Relaxed structures: Fm-3m NaCl(100) on P4/nmm PrSF(001)

5 cells of NaCl(100) on 5 of PrSF(001), with [03-1] along [120]; the film is strained by +1.2% and +1.2% in the plane and −0.2% along its normal. The learned potential PET-MAD placed the film on the substrate, for up to three pairs of terminations. DFT then relaxed up to 6 Å on each side of the interface, with the rest of the substrate held and the rest of the film rigid, and the same atoms of each slab alone.

The interface (35 Cl, 30 F, 35 Na, 30 Pr and 30 S atoms), relaxed in r2SCAN+rVV10:
160
Lattice="3.9719 7.9439 0 -7.9439 3.9719 0 0 0 53.76" pbc="T T F"
S -5.953 3.972 7.438
S -1.981 3.972 7.438
S -5.953 7.944 7.438
S -1.981 7.944 7.438
S 1.99 7.944 7.438
Pr 0.005 1.981 8.368
Pr -3.967 5.952 8.368
Pr 0.005 5.952 8.368
Pr -3.967 9.924 8.368
Pr 0.005 9.924 8.368
F -1.983 1.982 10.01
F -3.966 3.967 10.012
F 0.006 3.968 10.012
F -5.955 5.954 10.01
F -1.983 5.954 10.01
F 1.989 5.954 10.01
F -3.966 7.939 10.012
F 0.006 7.939 10.012
F -1.983 9.926 10.01
F -3.966 11.911 10.012
Pr -5.957 3.97 11.638
Pr -1.985 3.97 11.638
Pr -5.957 7.942 11.638
Pr -1.985 7.942 11.638
Pr 1.987 7.942 11.638
S -3.972 1.986 12.507
S 0 1.986 12.507
S -3.972 5.958 12.507
S 0 5.958 12.507
S -3.972 9.93 12.507
S -5.958 3.972 14.58
S -1.986 3.972 14.58
S 1.986 3.972 14.58
S -1.986 7.944 14.58
S 1.986 7.944 14.58
Pr -3.972 1.986 15.426
Pr 0 1.986 15.426
Pr -3.972 5.958 15.426
Pr 0 5.958 15.426
Pr -3.972 9.93 15.426
F 0 0 17.008
F -1.986 1.986 17.008
F -3.972 3.972 17.008
F 0 3.972 17.008
F -5.958 5.958 17.008
F -1.986 5.958 17.008
F 1.986 5.958 17.008
F -3.972 7.944 17.008
F 0 7.944 17.008
F -1.986 9.93 17.008
Pr -5.958 3.972 18.589
Pr -1.986 3.972 18.589
Pr 1.986 3.972 18.589
Pr -1.986 7.944 18.589
Pr 1.986 7.944 18.589
S -3.972 1.986 19.435
S 0 1.986 19.435
S -3.972 5.958 19.435
S 0 5.958 19.435
S -3.972 9.93 19.435
S -5.958 3.972 21.508
S -1.986 3.972 21.508
S 1.986 3.972 21.508
S -1.986 7.944 21.508
S 1.986 7.944 21.508
Pr -0.002 5.959 22.338
Pr -3.982 1.998 22.371
Pr 0.005 1.976 22.37
Pr -3.984 5.95 22.372
Pr -3.962 9.937 22.368
F -1.988 1.986 23.921
F -3.98 3.981 23.948
F -0.006 3.988 23.941
F -1.976 5.967 23.938
F 1.973 5.955 23.945
F -3.975 7.946 23.921
F 0.005 7.936 23.942
F -5.977 5.952 23.951
F -1.981 9.937 23.957
F -3.967 11.9 23.96
Pr -1.997 3.98 25.499
Pr 1.978 3.967 25.492
Pr 1.986 7.943 25.493
Pr -1.985 7.951 25.499
Pr -5.969 3.975 25.702
S -3.932 2.002 26.426
S -0.049 1.991 26.429
S -3.984 5.992 26.415
S -3.97 9.876 26.447
S -0.011 5.97 26.499
Cl -6.122 4.046 28.918
Na -1.025 0.537 29.649
Na -3.423 3.628 29.628
Na -0.236 6.054 29.593
Na -2.671 9.245 29.613
Cl -0.67 3.301 29.678
Cl 2.51 5.648 29.692
Cl -2.989 6.484 29.731
Na -5.763 6.833 29.652
Cl 0.162 8.794 29.734
Cl -0.99 0.501 32.406
Na -0.667 3.302 32.417
Cl -3.474 3.677 32.408
Na 2.509 5.651 32.419
Na -3.006 6.473 32.432
Cl -5.819 6.803 32.406
Na 0.151 8.817 32.432
Cl -2.64 9.29 32.407
Na -6.201 4.069 32.485
Cl -0.246 6.052 32.459
Cl -0.65 3.28 35.204
Na -3.431 3.677 35.204
Cl -6.211 4.074 35.204
Cl 2.527 5.663 35.204
Na -0.253 6.06 35.204
Cl -3.033 6.457 35.204
Na -5.814 6.855 35.204
Na 2.924 8.443 35.204
Cl 0.144 8.841 35.204
Na -2.636 9.238 35.204
Na -0.65 3.28 37.973
Cl -3.431 3.677 37.973
Na -6.211 4.074 37.973
Na 2.527 5.663 37.973
Cl -0.253 6.06 37.973
Na -3.033 6.457 37.973
Cl -5.814 6.855 37.973
Cl 2.924 8.443 37.973
Na 0.144 8.841 37.973
Cl -2.636 9.238 37.973
Cl -0.65 3.28 40.742
Na -3.431 3.677 40.742
Cl -6.211 4.074 40.742
Cl 2.527 5.663 40.742
Na -0.253 6.06 40.742
Cl -3.033 6.457 40.742
Na -5.814 6.855 40.742
Na 2.924 8.443 40.742
Cl 0.144 8.841 40.742
Na -2.636 9.238 40.742
Na -0.637 3.286 43.53
Cl -3.428 3.676 43.499
Na -6.198 4.081 43.53
Na 2.541 5.669 43.53
Cl -0.251 6.06 43.499
Na -3.02 6.464 43.53
Cl -5.811 6.854 43.499
Cl 2.927 8.443 43.499
Na 0.157 8.847 43.53
Cl -2.634 9.237 43.499
Na -3.425 3.678 46.228
Na -0.247 6.061 46.228
Na -5.808 6.856 46.228
Na 2.93 8.445 46.228
Na -2.631 9.239 46.228
Cl -0.646 3.279 46.331
Cl -6.206 4.073 46.331
Cl 2.532 5.662 46.331
Cl -3.029 6.456 46.331
Cl 0.149 8.839 46.331

The strained slab of Fm-3m NaCl(100) alone (35 Cl and 35 Na atoms), relaxed in r2SCAN+rVV10:
70
Lattice="3.9719 7.9439 0 -7.9439 3.9719 0 0 0 30.24" pbc="T T F"
Cl -0.662 3.282 6.765
Cl -6.222 4.076 6.769
Cl 2.516 5.665 6.765
Cl -3.044 6.461 6.764
Cl 0.134 8.843 6.764
Na -3.443 3.676 6.869
Na -0.261 6.062 6.869
Na -5.82 6.858 6.871
Na 2.916 8.453 6.87
Na -2.65 9.242 6.869
Na -0.663 3.284 9.558
Cl -3.443 3.68 9.592
Na -6.222 4.076 9.568
Na 2.515 5.666 9.556
Cl -0.267 6.062 9.591
Na -3.043 6.46 9.554
Cl -5.828 6.858 9.593
Cl 2.909 8.445 9.592
Na 0.132 8.843 9.554
Cl -2.65 9.239 9.592
Cl -0.667 3.284 12.349
Na -3.448 3.681 12.349
Cl -6.228 4.078 12.349
Cl 2.51 5.667 12.349
Na -0.27 6.064 12.349
Cl -3.05 6.462 12.349
Na -5.831 6.859 12.349
Na 2.908 8.447 12.349
Cl 0.127 8.845 12.349
Na -2.653 9.242 12.349
Na -0.667 3.284 15.118
Cl -3.448 3.681 15.118
Na -6.228 4.078 15.118
Na 2.51 5.667 15.118
Cl -0.27 6.064 15.118
Na -3.05 6.462 15.118
Cl -5.831 6.859 15.118
Cl 2.908 8.447 15.118
Na 0.127 8.845 15.118
Cl -2.653 9.242 15.118
Cl -0.667 3.284 17.887
Na -3.448 3.681 17.887
Cl -6.228 4.078 17.887
Cl 2.51 5.667 17.887
Na -0.27 6.064 17.887
Cl -3.05 6.462 17.887
Na -5.831 6.859 17.887
Na 2.908 8.447 17.887
Cl 0.127 8.845 17.887
Na -2.653 9.242 17.887
Cl -3.445 3.681 20.645
Cl -0.268 6.064 20.645
Cl -5.828 6.858 20.645
Cl 2.91 8.447 20.645
Cl -2.651 9.241 20.645
Na -0.654 3.29 20.675
Na -6.215 4.085 20.675
Na 2.524 5.674 20.675
Na -3.037 6.468 20.675
Na 0.14 8.851 20.675
Na -3.442 3.682 23.373
Na -0.264 6.065 23.373
Na -5.825 6.86 23.373
Na 2.913 8.449 23.373
Na -2.647 9.243 23.373
Cl -0.663 3.283 23.476
Cl -6.223 4.077 23.476
Cl 2.515 5.666 23.476
Cl -3.046 6.46 23.476
Cl 0.132 8.844 23.476
